Relaxed point defects in AlSb (F-43m)

Each is one defect in a periodic cell, named by the atoms that it adds and removes. Nearby atoms may have rearranged, and its site needn't be the most stable one. Unless it was free, the lattice is the bulk crystal's, which may come from another functional.

One interstitial H atom (Al27HSb27, charge +1), loosely relaxed in r2SCAN:
55
Lattice="9.2668 0 -9.2668 0 9.2668 -9.2668 9.2668 9.2668 0" pbc="T T T"
Sb 11.067 10.583 -17.196
Sb 13.913 13.894 -16.969
Sb 16.982 16.974 -16.972
H 10.357 11.759 -16.113
Sb 10.83 7.706 -13.894
Sb 7.744 10.781 -13.896
Sb 13.922 10.829 -13.895
Sb 17.007 13.907 -13.901
Sb 13.922 16.996 -13.895
Sb 10.87 13.976 -13.821
Al 6.202 6.183 -12.357
Al 3.113 9.281 -12.364
Al 6.227 12.366 -12.369
Al 9.318 9.266 -12.344
Al 12.377 12.345 -12.328
Al 9.27 15.494 -12.304
Sb 4.712 10.796 -10.852
Sb 10.827 4.621 -10.818
Sb 7.761 7.719 -10.822
Sb 13.91 7.714 -10.807
Sb 10.83 10.816 -10.795
Sb 16.979 10.83 -10.833
Sb 7.743 13.908 -10.797
Sb 13.917 13.917 -10.812
Sb 10.851 17.024 -10.778
Al 3.106 6.171 -9.252
Al 9.314 6.19 -9.274
Al 18.447 9.237 -9.301
Al 6.231 9.262 -9.272
Al 12.373 9.261 -9.266
Al 15.433 12.345 -9.272
Al 9.286 12.362 -9.258
Al 6.178 15.435 -9.263
Sb 7.724 4.651 -7.768
Sb 4.695 7.697 -7.739
Sb 10.828 7.733 -7.717
Sb 7.748 10.814 -7.72
Sb 13.905 10.814 -7.723
Sb 10.832 13.902 -7.715
Al 3.108 3.091 -6.173
Al 0.02 6.173 -6.179
Al 6.21 6.171 -6.166
Al 12.378 6.202 -6.183
Al 9.285 9.272 -6.173
Al 15.442 9.272 -6.19
Al 6.209 12.353 -6.179
Al 3.202 9.175 -6.116
Al 9.102 3.335 -5.955
Sb 4.663 4.628 -4.636
Sb 7.741 7.73 -4.629
Sb 10.832 10.815 -4.635
Al 0.017 3.087 -3.102
Al 3.115 6.162 -3.087
Al 6.178 9.253 -3.09
Al 3.206 3.117 -0.091

One interstitial H atom (Al27HSb27, charge -1), loosely relaxed in r2SCAN:
55
Lattice="9.2668 0 -9.2668 0 9.2668 -9.2668 9.2668 9.2668 0" pbc="T T T"
Sb 10.818 10.845 -16.983
Sb 13.996 13.863 -17.012
Sb 16.99 17.026 -16.995
Al 12.361 9.286 -15.439
Al 12.808 15.12 -14.996
Sb 17.009 13.875 -13.987
Sb 10.808 7.737 -13.903
Sb 7.754 10.847 -13.894
Sb 13.9 10.842 -13.901
H 13.926 14.346 -13.875
Sb 13.899 17.251 -13.902
Sb 10.79 13.863 -13.809
Al 15.093 15.211 -12.705
Al 9.258 3.135 -12.364
Al 12.353 6.181 -12.356
Al 15.437 9.284 -12.364
Al 9.177 9.183 -12.33
Al 12.289 12.267 -12.286
Sb 7.567 7.539 -10.967
Sb 10.799 4.666 -10.799
Sb 13.899 7.735 -10.813
Sb 10.764 10.683 -10.767
Sb 4.643 10.845 -10.781
Sb 16.978 10.849 -10.822
Sb 7.734 13.901 -10.804
Sb 13.808 13.874 -10.791
Sb 10.806 17.026 -10.812
Al 6.204 9.183 -9.354
Al 9.264 0.043 -9.271
Al 6.167 3.134 -9.278
Al 12.36 3.133 -9.257
Al 3.064 6.196 -9.254
Al 9.271 6.292 -9.264
Al 9.262 12.305 -9.27
Al 12.31 9.167 -9.18
Sb 7.768 10.681 -7.766
Sb 13.879 10.842 -7.768
Sb 7.732 4.666 -7.739
Sb 4.629 7.737 -7.725
Sb 10.793 13.898 -7.738
Sb 10.975 7.519 -7.561
Al 6.208 0.111 -6.221
Al 9.276 3.134 -6.177
Al 0.011 6.196 -6.199
Al 6.177 6.181 -6.183
Al 9.358 9.166 -6.223
Al 6.25 12.268 -6.242
Al 12.349 12.363 -6.186
Sb 10.767 10.844 -4.654
Sb 4.626 4.64 -4.641
Sb 7.72 7.735 -4.638
Al 3.046 0.111 -3.06
Al 6.177 3.103 -3.092
Al 9.254 6.198 -3.075
Al 6.198 6.197 -0.015

One interstitial H atom (Al27HSb27, atomic moments summing to 0.4 μB), loosely relaxed in r2SCAN:
55
Lattice="9.2668 0 -9.2668 0 9.2668 -9.2668 9.2668 9.2668 0" pbc="T T T"
Al 15.482 15.477 -18.519
Sb 11.211 10.492 -17.342
Sb 13.939 13.934 -16.974
Sb 17.023 17.026 -16.969
H 9.953 11.445 -16.14
Al 6.197 9.293 -15.43
Al 12.381 15.47 -15.44
Sb 10.827 7.758 -13.898
Sb 13.936 10.823 -13.895
Sb 10.863 13.918 -13.888
Sb 17.018 13.917 -13.896
Sb 13.928 17.005 -13.891
Sb 7.687 10.822 -13.827
Al 12.372 6.207 -12.357
Al 9.29 15.424 -12.372
Al 6.206 6.19 -12.348
Al 3.108 9.272 -12.344
Al 9.288 9.292 -12.337
Al 6.179 12.367 -12.326
Al 12.384 12.357 -12.347
Sb 10.835 16.941 -10.852
Sb 10.827 4.665 -10.812
Sb 7.747 7.739 -10.802
Sb 13.926 7.741 -10.805
Sb 4.666 10.818 -10.815
Sb 10.835 10.831 -10.797
Sb 17.025 10.825 -10.806
Sb 7.737 13.92 -10.804
Sb 13.934 13.901 -10.808
Al 6.208 3.092 -9.256
Al 3.116 6.175 -9.265
Al 9.296 6.203 -9.254
Al 6.195 9.274 -9.255
Al 12.384 9.285 -9.259
Al 9.282 12.374 -9.26
Al 9.285 18.471 -9.341
Sb 7.74 4.66 -7.731
Sb 4.703 7.675 -7.717
Sb 10.837 7.748 -7.713
Sb 7.745 10.823 -7.718
Sb 13.922 10.832 -7.71
Sb 10.834 13.911 -7.715
Al 3.112 3.108 -6.162
Al 0.031 6.194 -6.173
Al 6.22 6.162 -6.167
Al 3.204 9.203 -6.154
Al 9.285 9.28 -6.166
Al 6.209 12.369 -6.174
Al 9.115 3.219 -5.997
Sb 4.655 4.652 -4.617
Sb 7.748 7.726 -4.626
Sb 10.837 10.822 -4.625
Al 0.031 3.102 -3.086
Al 6.212 9.276 -3.081
Al 3.184 3.158 -0.058
